Relaxed structures from a DFT study of interstitial H near the interface of amorphous HfO2 on amorphous InGa3Zn2O8

They can include metastable forms and reference structures, such as a clean host or a free molecule. Learned potentials proposed many of the starting structures, and made any amorphous part.

A periodic cell (Ga30HHf40In10O160Zn20, charge -1), relaxed in HSE06:
261
Lattice="11 0 0 0 11 0 0 0 25.96" pbc="T T T"
O 8.12 1.219 0.026
O 6.164 8.512 0.038
O 0.595 1.291 0.31
Ga 0.834 4.837 0.258
Ga 1.764 9.437 0.512
O 4.034 10.938 0.575
O 4.423 5.791 0.697
O 0.367 8.238 0.813
O 10.14 5.862 0.902
O 3.316 8.419 0.885
Zn 4.665 1.788 1
In 9.718 2.367 1.038
O 7.898 9.779 1.358
O 1.661 5.719 1.616
O 7.224 6.033 1.696
Zn 6.972 8.052 1.82
Zn 7.546 0.648 1.901
In 9.961 9.74 1.892
Ga 4.329 9.678 2.03
O 1.109 10.396 1.976
Ga 1.293 1.316 2.141
Zn 5.614 4.929 2.061
O 3.058 1.815 2.255
O 0.447 3.013 2.291
O 5.446 3.034 2.258
Ga 0.286 6.877 2.289
O 9.658 0.8 2.453
O 8.647 3.713 2.55
In 3.238 6.756 2.521
O 9.358 7.727 2.528
Ga 8.894 5.706 2.593
O 5.576 10.897 2.739
O 5.098 7.97 2.813
O 1.525 7.875 3.211
Zn 3.515 3.327 3.325
H 9.143 3.459 3.347
Zn 6.937 2.546 3.397
O 4.27 5.133 3.513
O 10.597 5.612 3.518
O 3.293 9.942 3.581
Zn 4.014 0.719 3.764
Ga 0.481 4.059 3.8
Ga 1.426 9.665 3.83
O 1.174 0.795 4.149
O 10.358 9.705 4.087
Ga 6.834 10.881 4.205
O 8.196 6.169 4.322
O 7.021 9.002 4.474
In 10.087 0.852 4.59
O 2.087 4.167 4.633
Ga 5.416 7.97 4.643
In 8.975 8.127 4.583
O 3.3 6.956 4.945
O 10.347 3.041 4.956
O 6.612 3.608 4.98
O 3.736 2.075 5.092
Ga 3.515 5.188 5.281
O 8.227 0.482 5.381
Ga 7.194 5.227 5.486
O 5.699 0.316 5.664
O 5.873 6.513 5.664
O 1.573 9.392 5.708
In 1.943 1.427 6
Zn 5.191 2.875 6.1
Ga 2.694 8.092 6.18
O 4.546 8.698 6.309
O 9.646 8.068 6.537
O 10.95 0.511 6.721
Ga 10.562 3.564 6.715
Zn 10.957 9.488 6.771
Ga 7.216 0.641 6.926
O 4.199 4.519 6.86
Ga 4.699 10.42 6.901
O 1.234 2.927 7.247
O 7.967 5.219 7.207
O 10.623 5.332 7.15
O 3.088 0.153 7.367
Zn 5.683 7.302 7.375
O 6.425 2.237 7.51
Ga 9.181 6.622 7.574
O 9.382 2.611 7.771
O 2.087 7.447 7.772
O 6.055 10.482 8.144
O 8.492 10.82 8.058
Ga 9.971 0.907 8.268
Zn 0.956 5.932 8.314
O 7.423 7.636 8.267
In 7.742 3.611 8.611
O 0.525 9.785 8.715
Ga 4.269 4.699 8.763
O 4.597 6.689 8.879
Ga 7.584 9.395 8.88
Ga 2.275 10.402 8.861
Zn 1.798 2.724 9.002
Zn 5.485 1.637 9.128
O 3.823 2.908 9.164
O 10.237 6.89 9.226
O 6.074 4.646 9.528
Ga 2.914 7.425 9.46
O 3.556 9.231 9.53
O 2.423 5.483 9.608
O 1.986 0.834 9.942
Ga 10.818 8.69 10.03
O 9.956 1.083 10.146
O 7.191 2.091 10.082
In 6.377 6.665 10.134
O 9.042 9.268 10.207
O 6.455 8.947 10.415
O 8.882 4.189 10.472
O 4.839 0.672 10.628
O 1.431 7.85 10.635
Ga 9.568 5.896 10.692
O 1.159 3.18 10.753
Ga 4.861 9.876 10.754
Ga 8.307 0.969 11.016
Zn 0.554 0.467 11.152
In 3.37 2.018 11.165
O 8.142 6.87 11.19
Ga 1.88 4.83 11.408
Zn 7.272 3.522 11.546
O 3.577 4.04 11.689
O 0.009 5.358 11.685
Ga 7.977 8.827 11.693
O 5.146 6.709 11.829
O 0.193 9.641 11.88
In 10.301 3.144 11.984
O 7.69 10.708 12.2
O 4.547 9.382 12.444
O 8.369 2.118 12.514
Ga 4.768 5.098 12.503
Ga 1.185 8.066 12.515
O 0.068 1.337 12.847
O 2.146 6.355 12.834
O 2.901 0.998 12.907
O 6.235 4.122 12.969
Zn 5.729 8.039 13.216
O 1.352 3.784 13.32
O 10.622 7.439 13.398
O 7.623 8.27 13.374
Zn 10.439 10.452 13.467
Zn 3.468 10.253 13.668
O 9.76 4.19 13.788
Hf 0.269 5.544 13.851
Hf 7.452 0.824 14.086
Hf 1.654 2.024 14.077
O 2.147 8.642 14.079
O 4.317 5.278 14.343
Zn 8.96 7.509 14.54
O 5.774 2.031 14.709
Hf 3.191 6.936 14.72
O 8.957 10.702 14.716
Hf 5.712 4.018 15.04
O 4.935 7.952 14.975
O 0.52 10.737 15.088
O 8.528 2.144 15.332
O 6.144 10.627 15.281
O 1.663 5.697 15.358
O 3.116 2.518 15.487
O 3.299 10.634 15.545
O 7.306 5.06 15.563
O 10.072 5.967 15.584
O 0.51 2.146 15.748
Hf 9.117 4.117 15.772
Hf 9.988 0.852 16.104
Hf 4.638 1.006 16.121
O 7.966 7.918 16.151
Hf 1.583 9.448 16.171
Hf 6.171 8.87 16.444
O 2.721 7.68 16.607
O 10.998 8.108 16.715
O 5.417 3.936 17.03
O 10.946 4.101 17.013
Hf 1.852 2.99 17.149
Hf 0.664 6.194 17.068
O 5.482 7.18 17.549
O 10.088 10.387 17.509
O 5.963 1.205 17.628
O 8.434 4.276 17.683
Hf 6.832 5.611 17.811
Hf 9.13 8.497 17.753
O 9.54 1.831 17.88
O 3.506 1.873 17.878
O 4.943 9.703 17.931
O 7.479 9.683 17.925
O 2.159 10.094 17.9
O 2.16 4.838 17.994
Hf 3.68 8.078 18.446
O 1.063 1.779 18.545
O 8.22 6.842 18.675
Hf 5.279 2.831 18.819
Hf 10.043 3.646 18.879
O 10.729 5.761 18.88
O 1.647 7.515 18.981
Hf 6.394 10.928 19.236
Hf 10.059 0.419 19.264
Hf 2.66 0.506 19.32
O 6.059 4.759 19.42
O 10.122 8.423 19.547
O 3.819 6.447 19.673
O 6.904 2.093 19.825
Hf 1.758 5.627 19.909
O 4.615 0.937 19.976
O 3.253 9.416 20.085
O 8.349 10.805 20.122
O 8.825 4.51 20.23
O 0.767 10.771 20.157
O 0.704 3.907 20.287
O 4.181 3.437 20.438
Hf 9.436 6.489 20.437
O 9.859 2.084 20.456
Hf 0.95 8.759 20.51
O 6.13 9.747 20.944
O 2.336 1.625 21.118
Hf 4.704 5.316 21.196
O 0.389 6.775 21.246
Hf 7.592 3.271 21.31
O 8.056 7.694 21.327
Hf 0.536 2.322 21.538
O 2.628 5.561 21.725
Hf 8.087 9.648 21.827
Hf 4.344 9.038 21.861
O 10.245 9.486 21.925
Hf 4.181 2.019 22.009
O 6.604 4.905 21.985
O 5.279 7.177 22.007
O 2.271 8.397 22.111
O 9.106 5.68 22.431
O 6.196 2.148 22.52
O 4.197 10.964 22.478
O 4.216 3.985 22.913
Hf 7.214 6.678 22.927
O 8.65 2.843 22.97
O 0.419 3.513 23.12
Hf 1.607 6.731 23.07
O 0.374 0.973 23.207
O 7.19 8.701 23.507
O 8.612 10.814 23.465
Hf 10.665 10.15 23.73
Hf 9.606 4.405 23.908
O 0.332 8.182 23.917
O 3.114 1.716 23.97
O 4.215 8.918 23.985
Hf 7.045 2.162 24.43
O 3.104 6.352 24.357
O 0.299 5.781 24.521
O 5.8 5.992 24.5
Hf 3.851 10.854 24.51
O 6.019 0.292 24.702
Hf 1.23 2.208 24.651
O 8.483 6.517 24.668
Hf 4.117 4.472 24.816
O 1.814 10.271 24.848
O 8.015 3.873 25.145
Hf 7.483 9.947 25.153
Hf 10.18 7.355 25.345
O 9.534 9.367 25.336
O 5.387 2.96 25.362
Hf 4.58 7.46 25.359
O 10.644 3.502 25.537
O 2.297 3.83 25.469
Zn 7.233 5.489 25.812

A periodic cell (Ga30HHf40In10O160Zn20, net moment 1 μB), relaxed in HSE06:
261
Lattice="11 0 0 0 11 0 0 0 25.96" pbc="T T T"
O 6.156 8.505 0.042
O 0.51 1.326 0.381
Ga 1.772 9.415 0.533
O 4.253 10.981 0.625
Ga 0.873 4.471 0.738
O 4.429 5.812 0.727
O 0.362 8.239 0.848
In 9.572 2.352 0.9
O 3.359 8.453 0.889
Zn 4.682 1.882 0.951
O 10.258 5.804 0.951
O 7.898 9.742 1.36
O 1.735 5.722 1.739
O 7.264 5.965 1.664
Zn 7.464 0.597 1.827
Zn 7.041 7.968 1.756
In 9.944 9.748 1.88
Zn 5.625 4.915 2.031
Ga 4.457 9.708 2.006
O 1.095 10.425 1.975
Ga 1.313 1.369 2.121
O 3.083 1.89 2.232
O 0.554 3.204 2.245
O 5.535 3.004 2.273
Ga 0.347 6.902 2.3
O 9.471 0.867 2.446
In 3.315 6.803 2.495
O 9.313 7.708 2.506
O 8.721 3.696 2.571
Ga 8.931 5.704 2.586
O 5.187 8.034 2.819
O 5.797 10.975 2.86
O 1.581 7.93 3.209
H 9.287 3.429 3.318
Zn 7.03 2.739 3.416
Zn 3.477 3.386 3.37
O 4.34 5.151 3.521
O 3.381 10.038 3.507
O 10.616 5.701 3.578
Zn 4.077 0.805 3.727
Ga 1.494 9.719 3.771
Ga 0.531 4.165 3.871
O 1.153 0.861 4.076
O 10.312 9.726 4.057
O 8.17 6.125 4.309
Ga 6.761 10.64 4.398
In 10.06 0.853 4.561
In 9.033 8.045 4.573
O 2.144 4.29 4.671
Ga 5.368 7.878 4.679
O 7.03 8.862 4.682
O 10.39 3.07 4.921
O 3.41 7.061 4.895
O 3.719 2.096 5.086
O 6.618 3.587 5.055
O 8.073 0.699 5.185
Ga 3.629 5.277 5.296
Ga 7.211 5.212 5.527
O 1.621 9.461 5.649
O 5.654 0.278 5.748
O 5.81 6.413 5.701
In 1.933 1.384 5.986
Zn 5.13 2.913 6.149
Ga 2.721 8.148 6.171
O 4.567 8.697 6.389
O 9.729 8.022 6.504
O 10.904 0.495 6.624
Ga 10.551 3.545 6.715
Zn 10.988 9.477 6.727
Ga 7.201 0.741 6.896
O 4.161 4.538 6.893
Ga 4.692 10.401 7.037
O 1.199 2.858 7.246
O 7.978 5.235 7.233
O 10.62 5.304 7.173
O 3.063 0.157 7.384
Zn 5.709 7.281 7.398
O 6.391 2.284 7.523
Ga 9.19 6.639 7.594
O 9.32 2.568 7.692
O 2.087 7.461 7.729
O 8.492 10.774 7.86
Ga 9.948 0.873 8.21
O 7.445 7.666 8.227
O 6.056 10.567 8.243
Zn 0.966 5.937 8.299
In 7.745 3.626 8.63
O 0.502 9.814 8.676
Ga 4.253 4.711 8.801
Ga 7.57 9.425 8.847
O 4.595 6.702 8.894
Ga 2.252 10.417 8.887
Zn 1.795 2.727 9.002
Zn 5.481 1.646 9.161
O 3.811 2.913 9.171
O 10.246 6.917 9.222
Ga 2.911 7.447 9.439
O 6.067 4.661 9.54
O 3.567 9.256 9.493
O 2.418 5.504 9.598
O 1.968 0.843 9.962
Ga 10.797 8.722 10.013
O 9.929 1.055 10.076
O 7.195 2.101 10.073
In 6.365 6.676 10.159
O 9.012 9.322 10.157
O 6.44 8.939 10.397
O 8.88 4.205 10.459
O 1.437 7.894 10.606
O 4.827 0.69 10.664
O 1.141 3.201 10.743
Ga 9.571 5.909 10.685
Ga 4.862 9.89 10.754
Ga 8.31 0.981 11.01
Zn 0.512 0.48 11.137
In 3.351 2.028 11.186
O 8.154 6.904 11.159
Ga 1.869 4.848 11.406
Zn 7.276 3.531 11.557
O 3.563 4.055 11.679
O 0.002 5.377 11.683
Ga 7.965 8.853 11.666
O 5.143 6.708 11.847
O 0.147 9.636 11.847
In 10.306 3.165 12.006
O 7.671 10.724 12.183
O 4.531 9.377 12.434
O 8.382 2.128 12.498
Ga 4.758 5.096 12.512
Ga 1.176 8.07 12.497
O 0.052 1.332 12.833
O 2.131 6.358 12.818
O 2.887 0.998 12.918
O 6.221 4.113 12.974
Zn 5.728 8.052 13.217
O 1.32 3.777 13.321
O 7.622 8.284 13.346
O 10.617 7.452 13.397
Zn 10.42 10.444 13.458
Zn 3.459 10.25 13.666
O 9.735 4.215 13.782
Hf 0.256 5.557 13.855
Hf 7.433 0.825 14.084
Hf 1.636 2.016 14.086
O 2.135 8.646 14.06
O 4.298 5.276 14.346
Zn 8.95 7.528 14.526
O 5.757 2.029 14.712
Hf 3.182 6.946 14.713
O 8.937 10.701 14.704
Hf 5.689 4.014 15.049
O 4.926 7.955 14.97
O 0.501 10.733 15.073
O 8.515 2.146 15.319
O 6.133 10.627 15.277
O 1.653 5.708 15.356
O 3.099 2.517 15.488
O 3.282 10.63 15.546
O 7.281 5.059 15.573
O 10.059 5.971 15.586
O 0.497 2.131 15.757
Hf 9.098 4.123 15.77
Hf 9.965 0.846 16.097
Hf 4.621 1 16.122
O 7.954 7.93 16.133
Hf 1.564 9.449 16.168
Hf 6.157 8.867 16.443
O 2.715 7.69 16.599
O 10.987 8.103 16.716
O 5.396 3.924 17.037
O 10.933 4.097 17.005
Hf 0.653 6.19 17.07
Hf 1.837 2.981 17.153
O 5.473 7.171 17.546
O 10.067 10.38 17.5
O 5.942 1.194 17.633
O 8.422 4.263 17.678
Hf 9.114 8.488 17.744
Hf 6.817 5.595 17.813
O 9.52 1.822 17.874
O 3.483 1.857 17.88
O 4.923 9.696 17.929
O 7.46 9.673 17.931
O 2.112 10.103 17.901
O 2.144 4.823 18.002
Hf 3.671 8.063 18.441
O 1.037 1.791 18.567
O 8.213 6.828 18.66
Hf 5.26 2.82 18.823
Hf 10.036 3.631 18.872
O 10.722 5.741 18.885
O 1.635 7.495 18.972
Hf 6.374 10.918 19.238
Hf 10.033 0.411 19.255
Hf 2.639 0.496 19.321
O 6.048 4.741 19.428
O 10.101 8.412 19.541
O 3.811 6.441 19.673
O 6.887 2.079 19.826
Hf 1.738 5.609 19.914
O 4.594 0.927 19.984
O 3.238 9.414 20.07
O 8.335 10.782 20.129
O 8.806 4.497 20.206
O 0.73 10.769 20.178
O 0.68 3.894 20.323
O 4.154 3.431 20.439
Hf 9.421 6.471 20.428
O 9.829 2.071 20.459
Hf 0.933 8.746 20.493
O 6.108 9.732 20.951
O 2.32 1.6 21.128
Hf 4.681 5.312 21.194
O 0.371 6.769 21.249
Hf 7.581 3.274 21.294
O 8.018 7.657 21.311
Hf 0.517 2.281 21.533
O 2.618 5.56 21.726
Hf 8.063 9.605 21.81
Hf 4.312 9.028 21.859
O 10.234 9.391 21.948
Hf 4.161 2.009 22.001
O 6.562 4.88 21.994
O 5.252 7.164 22.035
O 2.253 8.402 22.088
O 9.044 5.63 22.407
O 6.17 2.141 22.502
O 4.163 10.953 22.494
O 4.171 3.967 22.923
Hf 7.212 6.637 22.924
O 8.608 2.841 22.979
O 0.428 3.433 23.148
Hf 1.595 6.73 23.069
O 0.372 0.918 23.231
O 8.612 10.771 23.443
O 7.191 8.654 23.509
Hf 10.64 10.104 23.722
Hf 9.648 4.399 23.909
O 3.135 1.728 24.002
O 0.481 8.242 24.047
O 4.187 8.914 23.997
O 0.186 5.802 24.29
Hf 7.037 2.131 24.377
O 3.097 6.311 24.374
O 5.807 5.948 24.52
Hf 3.902 10.861 24.527
O 6.039 0.271 24.619
Hf 1.232 2.156 24.663
O 8.515 6.435 24.689
Hf 4.059 4.45 24.812
O 1.891 10.397 24.97
Hf 7.497 9.911 25.126
O 8.119 3.744 25.266
Hf 10.245 7.264 25.341
Hf 4.591 7.439 25.33
O 9.514 9.282 25.315
O 5.416 2.984 25.353
O 10.692 3.512 25.552
O 2.311 3.743 25.613
Zn 7.246 5.38 25.782
O 8.088 1.101 25.917

A periodic cell (Ga30Hf40In10O160Zn20), relaxed in r2SCAN:
260
Lattice="11 0 0 0 11 0 0 0 25.96" pbc="T T T"
O 8.174 1.257 0.012
Ga 0.893 4.848 0.158
O 0.666 1.248 0.343
O 5.757 8.783 0.311
Ga 1.681 9.32 0.438
O 4.133 0.012 0.626
O 4.393 5.712 0.742
O 9.948 5.774 0.708
O 0.343 8.057 0.686
O 3.225 8.354 0.874
Zn 4.763 1.84 1.002
In 9.727 2.387 1.129
O 7.857 9.639 1.294
O 1.588 5.645 1.618
Zn 7.421 0.536 1.681
O 7.157 5.946 1.705
Zn 6.998 7.901 1.69
Ga 4.562 9.583 1.829
In 9.912 9.685 1.823
O 1.058 10.304 1.927
Zn 5.605 4.718 2.033
Ga 1.41 1.248 2.091
O 3.153 1.882 2.232
Ga 0.24 6.863 2.23
O 5.837 2.804 2.271
O 9.338 0.727 2.425
O 0.483 2.867 2.388
O 8.672 3.631 2.447
Ga 8.856 5.494 2.526
In 3.236 6.681 2.474
O 9.385 7.657 2.463
O 5.133 7.902 2.816
O 5.912 10.983 2.849
O 1.525 7.832 3.179
Zn 3.205 3.321 3.44
O 10.553 5.583 3.446
O 3.477 9.977 3.375
Zn 7.31 2.85 3.521
O 4.24 4.983 3.505
Zn 4.145 0.756 3.653
Ga 1.608 9.635 3.706
Ga 0.348 4.006 3.826
O 1.229 0.665 4.048
O 10.226 9.669 4.102
O 8.139 6.028 4.279
In 10.095 0.806 4.447
Ga 6.779 10.598 4.433
In 9.016 7.939 4.516
O 1.977 4.253 4.695
Ga 5.345 7.831 4.651
O 7.027 8.816 4.656
O 8.019 0.943 4.901
O 3.37 6.995 4.901
O 10.364 2.923 4.992
O 3.695 1.986 5.073
O 6.617 3.507 5.154
Ga 3.51 5.205 5.291
Ga 7.172 5.177 5.534
O 1.671 9.414 5.604
O 5.78 6.374 5.694
O 5.833 0.247 5.891
In 1.91 1.217 5.981
Zn 5.035 2.875 6.154
Ga 2.744 8.102 6.202
O 4.581 8.688 6.372
O 10.819 0.362 6.542
O 9.75 7.879 6.457
Zn 10.955 9.376 6.545
Ga 7.454 1.132 6.703
Ga 10.487 3.381 6.753
O 4.071 4.489 6.896
Ga 4.774 10.384 7.098
O 1.104 2.645 7.293
O 10.534 5.114 7.319
O 7.908 5.214 7.26
O 3.082 0.082 7.385
Zn 5.679 7.239 7.39
O 9.089 2.331 7.52
O 6.292 2.298 7.559
Ga 9.14 6.592 7.611
O 2.04 7.409 7.736
O 8.307 10.767 7.735
Ga 9.918 0.644 8.175
O 7.408 7.657 8.218
Zn 0.936 5.858 8.295
In 7.703 3.604 8.637
O 0.411 9.823 8.616
O 5.798 10.42 8.601
Ga 4.226 4.665 8.822
Ga 7.465 9.435 8.831
O 4.569 6.652 8.883
Ga 2.202 10.356 8.859
Zn 1.782 2.659 9.011
Zn 5.476 1.528 9.179
O 3.787 2.867 9.177
O 10.222 6.902 9.201
Ga 2.869 7.393 9.46
O 3.475 9.189 9.525
O 6.042 4.617 9.62
O 2.389 5.471 9.624
O 1.965 0.776 9.961
O 9.916 1.018 10.007
Ga 10.743 8.7 9.969
O 7.194 2.058 10.061
O 8.969 9.342 10.099
In 6.352 6.66 10.173
O 8.882 4.175 10.42
O 6.444 8.855 10.474
O 1.352 7.86 10.603
Ga 4.869 9.895 10.644
Ga 9.574 5.883 10.669
O 4.863 0.714 10.797
O 1.15 3.151 10.752
Ga 8.326 0.959 11.002
Zn 0.489 0.458 11.113
In 3.322 2.003 11.204
O 8.173 6.88 11.177
Ga 1.862 4.801 11.432
Zn 7.211 3.509 11.494
O 3.569 4.032 11.712
O 10.985 5.335 11.697
Ga 7.979 8.832 11.666
O 5.095 6.694 11.85
O 0.093 9.626 11.865
In 10.265 3.181 12.022
O 7.741 10.704 12.207
O 4.481 9.356 12.347
O 8.341 2.143 12.488
Ga 4.763 5.079 12.532
Ga 1.142 8.069 12.493
O 10.97 1.318 12.786
O 2.127 6.349 12.83
O 2.804 0.961 12.925
O 6.295 4.174 12.974
Zn 5.694 8.083 13.155
O 1.296 3.741 13.311
O 10.6 7.415 13.412
O 7.594 8.274 13.356
Zn 10.388 10.46 13.459
Zn 3.478 10.251 13.606
O 9.721 4.223 13.851
Hf 0.27 5.533 13.882
Hf 7.432 0.85 14.076
Hf 1.536 1.949 14.095
O 2.108 8.647 14.067
O 4.357 5.267 14.391
Zn 8.932 7.473 14.485
O 5.724 2.072 14.707
Hf 3.2 6.941 14.699
O 8.957 10.733 14.732
O 4.935 7.976 14.945
Hf 5.835 4.062 15.032
O 0.596 10.923 15.052
O 6.144 10.655 15.232
O 8.439 2.18 15.354
O 1.703 5.662 15.366
O 2.982 2.409 15.51
O 3.356 10.58 15.507
O 7.416 5.09 15.633
O 0.299 2.359 15.693
O 10.137 5.959 15.654
Hf 9.229 4.089 15.875
Hf 9.953 0.925 16.101
Hf 4.618 1.019 16.109
O 7.981 7.933 16.098
Hf 1.608 9.516 16.119
Hf 6.183 8.903 16.379
O 2.713 7.686 16.592
O 0.036 8.167 16.649
O 5.467 4.024 17.037
Hf 0.755 6.268 17.07
Hf 1.837 3.034 17.153
O 0.003 4.152 17.154
O 5.508 7.233 17.536
O 10.181 10.446 17.47
O 5.995 1.265 17.585
Hf 9.175 8.585 17.635
O 8.483 4.355 17.811
Hf 6.843 5.656 17.783
O 7.539 9.78 17.809
O 3.547 1.937 17.892
O 9.544 1.901 17.89
O 4.977 9.765 17.877
O 2.231 10.092 17.872
O 2.247 4.872 18.005
Hf 3.706 8.133 18.428
O 1.089 1.741 18.488
O 8.247 6.955 18.63
Hf 5.332 2.877 18.799
O 10.79 5.822 18.88
Hf 10.068 3.711 18.975
O 1.677 7.558 18.984
Hf 10.119 0.46 19.24
Hf 6.45 10.967 19.172
Hf 2.736 0.517 19.291
O 6.143 4.819 19.455
O 10.154 8.52 19.467
O 3.872 6.5 19.676
O 6.977 2.175 19.802
Hf 1.814 5.66 19.906
O 4.697 0.954 19.965
O 3.301 9.46 20.086
O 0.834 10.822 20.145
O 8.39 10.836 20.086
O 0.803 3.903 20.266
Hf 9.479 6.668 20.263
O 4.26 3.453 20.445
O 9.919 2.116 20.455
O 9.007 4.666 20.526
Hf 0.999 8.82 20.531
O 6.174 9.681 20.79
O 2.426 1.611 21.105
Hf 4.769 5.34 21.188
Hf 7.598 3.333 21.333
O 0.371 6.797 21.255
Hf 0.625 2.302 21.522
O 8.207 7.63 21.501
O 2.671 5.586 21.723
Hf 8.115 9.643 21.756
Hf 4.42 9.056 21.855
O 10.31 9.524 21.85
Hf 4.254 2.015 22.009
O 5.268 7.171 22.035
O 6.7 4.998 22.055
O 2.301 8.428 22.109
O 6.261 2.167 22.526
O 4.35 10.961 22.503
O 8.714 2.826 22.94
O 4.277 3.99 22.913
O 0.551 3.47 23.113
Hf 1.611 6.742 23.06
Hf 7.106 6.818 23.106
O 0.429 0.955 23.187
O 6.871 8.867 23.316
O 8.648 10.676 23.445
O 9.022 6.031 23.53
Hf 10.727 10.131 23.711
O 0.28 8.153 23.865
O 3.212 1.671 23.977
Hf 9.737 4.234 23.973
O 4.179 8.877 23.993
O 3.095 6.318 24.375
Hf 7.078 2.151 24.467
O 0.386 5.744 24.512
Hf 3.982 10.822 24.547
O 5.815 6.02 24.589
O 6.109 0.251 24.744
Hf 1.325 2.106 24.666
Hf 4.137 4.45 24.82
O 1.856 10.273 24.843
O 8.048 3.898 25.134
Hf 7.55 9.75 25.098
Hf 10.006 7.29 25.22
O 7.96 7.544 25.205
O 5.422 2.958 25.387
Hf 4.487 7.443 25.398
O 9.684 9.53 25.415
O 2.353 3.768 25.469
O 10.731 3.414 25.555
Zn 7.393 5.549 25.806
